Relaxed surfaces of Hf2Ga (I4/mcm)

Miller indices refer to the conventional cell with roughly a = 6.7 Å, c = 5.3 Å. A slab's termination, or an adsorbate's site, needn't be the most stable one. Unless it was free, the lattice is the bulk crystal's, which may come from another functional.

A (101) slab (8 Ga and 16 Hf atoms), relaxed in r2SCAN:
24
Lattice="5.4081 0 0 1.2804 5.2544 0 0 0 30.2637" pbc="T T F"
Ga 0.646 0.431 7.74
Hf 4.677 4.763 7.701
Hf 2.002 2.862 8.395
Hf 4.628 2.281 9.564
Ga 6.102 4.737 9.996
Hf 2.117 0.334 10.289
Hf 2.072 2.922 11.648
Ga 4.766 3.749 12.029
Hf 4.929 0.937 12.437
Hf 2.066 0.303 13.695
Ga 3.494 2.742 14.1
Hf 6.197 3.563 14.484
Hf 4.906 0.911 15.779
Ga 2.201 1.732 16.164
Hf 3.629 4.171 16.569
Hf 6.173 3.537 17.827
Ga 0.929 0.725 18.235
Hf 3.623 1.552 18.615
Hf 3.577 4.14 19.975
Ga 6.281 4.991 20.268
Hf 1.066 2.193 20.699
Hf 3.693 1.612 21.869
Ga 5.049 4.042 22.524
Hf 2.298 4.965 22.562

A (211) slab (10 Ga and 20 Hf atoms), relaxed in r2SCAN:
30
Lattice="5.4081 0 0 1.567 8.36 0 0 0 26.6934" pbc="T T F"
Ga 2.441 7.351 7.494
Hf 4.88 3.704 7.927
Hf 2.082 1.556 8.121
Hf 5.081 6.941 8.307
Ga 4.816 0.97 8.638
Hf 2.065 4.763 8.629
Ga 3.489 2.856 10.146
Hf 2.335 7.397 10.364
Hf 4.922 5.26 10.67
Hf 0.786 2.359 10.811
Hf 3.345 0.188 11.085
Ga 2.215 4.752 11.442
Ga 6.335 6.637 12.724
Hf 3.642 2.816 12.948
Hf 0.788 0.683 13.213
Hf 3.627 6.13 13.481
Hf 0.773 3.997 13.746
Ga 3.488 0.176 13.969
Ga 2.199 2.06 15.252
Hf 6.477 6.625 15.608
Hf 3.628 4.454 15.882
Hf 4.901 1.553 16.023
Hf 3.646 7.776 16.329
Ga 0.925 3.956 16.547
Hf 2.35 2.049 18.064
Ga 5.006 5.843 18.056
Hf 6.308 8.231 18.386
Hf 2.332 5.257 18.572
Hf 4.943 3.109 18.766
Ga 3.54 7.821 19.2

A (112) slab (10 Ga and 20 Hf atoms), relaxed in r2SCAN:
30
Lattice="5.4081 0 0 0 9.4495 0 0 0 25.6125" pbc="T T F"
Hf 1.966 2.362 7.821
Ga 0.564 0.019 8.109
Ga 0.564 4.706 8.109
Hf 3.321 5.504 8.368
Hf 3.321 8.67 8.368
Hf 4.577 2.362 9.064
Hf 0.712 7.087 9.693
Hf 2.084 0.909 10.503
Hf 2.084 3.816 10.503
Ga 4.803 4.732 10.544
Ga 4.803 9.442 10.544
Hf 3.315 7.087 11.092
Hf 4.923 2.362 12.125
Ga 3.488 4.767 12.806
Hf 0.783 5.65 12.806
Hf 0.783 8.524 12.806
Ga 3.488 9.407 12.806
Hf 2.053 2.362 13.488
Hf 3.66 7.087 14.52
Hf 4.891 0.909 15.109
Hf 4.891 3.816 15.109
Ga 2.172 4.732 15.069
Ga 2.172 9.442 15.069
Hf 0.854 7.087 15.92
Hf 2.398 2.362 16.549
Hf 3.654 5.504 17.245
Hf 3.654 8.67 17.245
Ga 1.003 0.019 17.503
Ga 1.003 4.706 17.503
Hf 5.009 2.362 17.792

A (110) slab (6 Ga and 12 Hf atoms), relaxed in r2SCAN with the first 6 atoms held:
18
Lattice="5.2629 0 0 2.6314 4.7247 0 0 0 27.7184" pbc="T T F"
Hf 2.631 2.362 12.225
Ga 1.316 0 13.131
Ga 3.947 0 13.131
Hf 5.263 2.362 14.038
Hf 2.631 0.906 15.494
Hf 2.631 3.818 15.494
Hf 5.263 2.362 7.883
Ga 1.316 0 8.312
Ga 3.947 0 8.312
Hf 2.631 2.362 9.382
Hf 5.263 0.928 10.755
Hf 5.263 3.797 10.755
Hf 5.263 2.362 17.028
Ga 1.316 0 17.839
Ga 3.947 0 17.839
Hf 2.631 2.362 19.037
Hf 5.263 0.927 20.085
Hf 5.263 3.797 20.085

A (001) slab (10 Ga and 20 Hf atoms), relaxed in r2SCAN:
30
Lattice="6.6818 0 0 0 6.6818 0 0 0 28.1572" pbc="T T F"
Ga 0 0 7.472
Hf 2.243 1.031 8.957
Hf 5.651 2.243 8.957
Hf 1.031 4.439 8.957
Hf 4.439 5.651 8.957
Ga 3.341 3.341 10.015
Ga 0 0 10.201
Hf 4.359 1.033 11.421
Hf 1.033 2.323 11.421
Hf 5.648 4.359 11.421
Hf 2.323 5.648 11.421
Ga 0 0 12.772
Ga 3.341 3.341 12.754
Hf 2.315 1.031 14.079
Hf 5.651 2.315 14.079
Hf 1.031 4.367 14.079
Hf 4.367 5.651 14.079
Ga 0 0 15.385
Ga 3.341 3.341 15.403
Hf 4.359 1.033 16.736
Hf 1.033 2.323 16.736
Hf 5.648 4.359 16.736
Hf 2.323 5.648 16.736
Ga 0 0 17.956
Ga 3.341 3.341 18.142
Hf 2.243 1.031 19.201
Hf 5.651 2.243 19.201
Hf 1.031 4.439 19.201
Hf 4.439 5.651 19.201
Ga 0 0 20.685

A (312) slab (14 Ga and 28 Hf atoms), relaxed in r2SCAN:
42
Lattice="5.4081 0 0 0.2866 13.1854 0 0 0 26.1498" pbc="T T F"
Hf 3.385 3.403 7.686
Hf 0.754 5.388 7.786
Ga 0.637 2.549 8.001
Ga 3.716 9.085 8.09
Hf 3.356 6.329 8.696
Hf 0.959 8.516 8.802
Hf 4.946 11.431 9.25
Hf 2.022 0.48 9.441
Ga 2.262 10.814 9.604
Ga 4.825 4.171 9.855
Hf 4.626 1.401 10.306
Hf 2.119 3.492 10.388
Hf 0.796 6.436 10.818
Hf 3.627 8.59 10.914
Ga 3.488 5.787 11.455
Ga 0.93 12.384 11.474
Hf 0.775 9.594 11.852
Hf 3.633 11.743 12.029
Hf 2.056 1.448 12.453
Hf 4.916 3.602 12.6
Ga 4.76 0.792 13.087
Ga 2.215 7.404 13.062
Hf 2.059 4.594 13.549
Hf 4.919 6.748 13.697
Hf 3.629 9.638 14.12
Hf 1.078 11.787 14.297
Ga 3.487 2.409 14.695
Ga 0.924 8.998 14.676
Hf 3.635 12.791 15.235
Hf 0.771 1.76 15.332
Hf 4.856 4.704 15.762
Hf 2.349 6.795 15.843
Ga 2.15 4.025 16.295
Ga 5 10.568 16.545
Hf 4.953 7.716 16.708
Hf 2.316 9.951 16.9
Hf 0.894 12.865 17.348
Hf 3.619 1.867 17.454
Ga 0.93 5.647 18.148
Ga 3.545 12.296 18.06
Hf 0.813 2.808 18.364
Hf 3.59 4.793 18.464

A (332) slab (16 Ga and 32 Hf atoms), relaxed in r2SCAN:
48
Lattice="9.2002 0 0 0 9.4495 0 0 0 24.6639" pbc="T T F"
Ga 7.976 4.755 7.514
Ga 7.976 9.42 7.514
Hf 6.387 7.087 7.688
Hf 3.186 5.663 7.827
Hf 3.186 8.512 7.827
Hf 0.23 7.087 7.867
Ga 5.637 0.099 8.792
Ga 5.637 4.626 8.792
Hf 3.915 2.362 8.928
Hf 1.017 0.879 9.015
Hf 7.294 2.362 9.027
Hf 1.017 3.845 9.015
Hf 1.81 7.087 10.235
Hf 7.98 5.623 10.281
Hf 4.9 7.087 10.337
Hf 7.98 8.551 10.281
Ga 3.364 0.025 10.38
Ga 3.364 4.7 10.38
Hf 8.777 2.362 11.527
Hf 5.716 0.93 11.601
Hf 5.716 3.795 11.601
Ga 1.123 4.736 11.706
Ga 1.123 9.438 11.706
Hf 2.715 2.362 11.832
Hf 6.485 7.087 12.832
Ga 8.077 0.011 12.957
Ga 8.077 4.714 12.957
Hf 3.485 5.654 13.062
Hf 0.423 7.087 13.137
Hf 3.485 8.52 13.062
Hf 4.3 2.362 14.327
Ga 5.837 4.749 14.284
Ga 5.837 9.425 14.284
Hf 1.22 0.898 14.383
Hf 7.39 2.362 14.429
Hf 1.22 3.827 14.383
Hf 8.183 5.604 15.648
Hf 1.906 7.087 15.637
Hf 8.183 8.57 15.648
Hf 5.285 7.087 15.736
Ga 3.564 4.824 15.872
Ga 3.564 9.351 15.872
Hf 6.015 0.938 16.837
Hf 8.97 2.362 16.797
Hf 6.015 3.787 16.837
Hf 2.814 2.362 16.976
Ga 1.225 0.03 17.15
Ga 1.225 4.695 17.15

A (111) slab (24 Ga and 48 Hf atoms), relaxed in r2SCAN:
72
Lattice="9.4495 0 0 0 14.1451 0 0 0 25.5474" pbc="T T F"
Hf 5.632 1.685 7.783
Hf 8.542 1.685 7.783
Ga 4.745 5.961 8.243
Ga 9.429 5.961 8.243
Hf 7.087 4.477 8.326
Ga 0.027 13.224 8.27
Ga 4.698 13.224 8.27
Hf 2.362 11.799 8.446
Hf 2.362 0.709 8.69
Hf 7.087 7.506 8.662
Hf 0.893 3.527 9.349
Hf 3.832 3.527 9.349
Hf 5.595 10.677 9.39
Hf 8.579 10.677 9.39
Hf 7.087 13.59 9.783
Hf 2.362 6.382 9.858
Ga 0.086 8.068 9.916
Ga 4.639 8.068 9.916
Ga 0.021 0.947 10.246
Ga 4.704 0.947 10.246
Hf 7.087 2.503 10.395
Hf 2.362 9.678 10.508
Hf 5.626 5.489 10.965
Hf 8.548 5.489 10.965
Hf 0.903 12.559 11.006
Hf 3.821 12.559 11.006
Hf 7.087 8.47 11.539
Hf 2.362 1.332 11.816
Ga 4.738 10.003 11.922
Ga 9.436 10.003 11.922
Ga 4.733 2.925 11.963
Ga 9.441 2.925 11.963
Hf 7.087 11.618 12.004
Hf 2.362 4.473 12.068
Hf 0.935 7.439 12.658
Hf 3.79 7.439 12.658
Hf 5.66 0.394 12.889
Hf 8.515 0.394 12.889
Hf 7.087 3.359 13.479
Hf 2.362 10.359 13.543
Ga 0.009 4.907 13.584
Ga 4.716 4.907 13.584
Ga 0.013 11.974 13.625
Ga 4.712 11.974 13.625
Hf 7.087 6.501 13.732
Hf 2.362 13.508 14.008
Hf 5.628 9.419 14.541
Hf 8.546 9.419 14.541
Hf 0.901 2.343 14.582
Hf 3.824 2.343 14.582
Hf 7.087 12.3 15.039
Hf 2.362 5.33 15.153
Ga 4.746 6.885 15.302
Ga 9.428 6.885 15.302
Ga 4.811 13.91 15.631
Ga 9.364 13.91 15.631
Hf 7.087 1.45 15.689
Hf 2.362 8.387 15.765
Hf 5.617 4.305 16.198
Hf 8.557 4.305 16.198
Hf 0.87 11.3 16.157
Hf 3.855 11.3 16.157
Hf 2.362 0.326 16.885
Hf 7.087 7.124 16.858
Hf 7.087 10.178 17.101
Hf 2.362 3.355 17.222
Ga 0.02 1.872 17.305
Ga 4.705 1.872 17.305
Ga 4.752 8.754 17.278
Ga 9.423 8.754 17.278
Hf 0.908 6.148 17.764
Hf 3.817 6.148 17.764

A (321) slab (12 Ga and 24 Hf atoms), relaxed in r2SCAN with the first 15 atoms held:
36
Lattice="5.4081 0 0 -0.9938 12.4278 0 0 0 25.3203" pbc="T T F"
Hf 2.064 2.515 10.793
Ga 3.488 4.986 10.828
Hf 1.079 11.608 10.996
Hf 4.616 0.49 11.535
Ga 2.207 7.112 11.702
Hf 3.631 9.583 11.738
Hf -0.497 6.767 12.541
Ga 0.927 9.238 12.576
Hf 4.92 3.432 12.744
Hf 2.055 4.743 13.283
Hf 2.064 1.408 13.486
Ga -0.354 11.365 13.45
Ga 4.768 1.063 14.324
Hf 2.35 11.02 14.289
Hf 2.359 7.685 14.492
Hf 0.727 3.125 7.733
Hf 3.327 4.252 8.196
Ga 1.139 10.971 8.199
Hf 3.355 1.199 8.262
Ga 0.681 0.682 8.971
Hf 3.773 10.722 9.083
Hf 3.628 7.421 9.329
Hf 0.785 5.394 9.828
Hf 0.767 8.702 9.842
Ga 4.779 2.857 10.054
Hf -0.534 8.975 15.021
Hf 4.909 5.658 15.19
Ga 3.504 3.199 15.328
Hf 0.814 2.708 15.97
Ga 2.144 5.278 16.134
Hf -0.18 11.938 16.192
Hf 3.418 0.699 16.672
Hf 2.332 9.892 16.907
Ga 0.923 7.447 17.052
Hf 3.649 7.303 17.448
Ga -0.411 9.713 17.875

A (103) slab (12 Ga and 24 Hf atoms), relaxed in r2SCAN:
36
Lattice="6.6818 0 0 -3.3409 10.3624 0 0 0 24.6579" pbc="T T F"
Ga 0.001 6.958 7.613
Hf 0.952 2.367 7.787
Hf 4.265 0.977 8.118
Ga 3.326 3.589 8.423
Hf -1.105 9.37 8.533
Hf 2.273 8.185 8.804
Hf 4.431 6.08 9.246
Ga -0.046 0.323 9.271
Hf 1.066 4.981 9.495
Hf 5.646 2.908 10.011
Ga 0 7.447 10.25
Hf 2.275 1.636 10.33
Hf 1.009 10.012 10.875
Ga 3.331 4.203 11.019
Hf -2.318 8.756 11.191
Hf 2.325 6.771 11.69
Ga -0.008 1.015 11.899
Hf -1.032 5.535 12.033
Hf 1.032 3.6 12.625
Ga 0.008 8.121 12.759
Hf 4.356 2.364 12.968
Hf 2.318 0.38 13.467
Ga 3.351 4.933 13.639
Hf 2.332 9.486 13.783
Hf -2.275 7.499 14.328
Ga 0 1.689 14.408
Hf 1.036 6.228 14.647
Hf -1.066 4.155 15.163
Hf 2.251 3.056 15.412
Ga 0.046 8.813 15.387
Hf 4.409 0.951 15.854
Hf -2.236 10.128 16.125
Ga 3.355 5.547 16.235
Hf 2.417 8.159 16.54
Hf -0.952 6.768 16.871
Ga -0.001 2.178 17.045
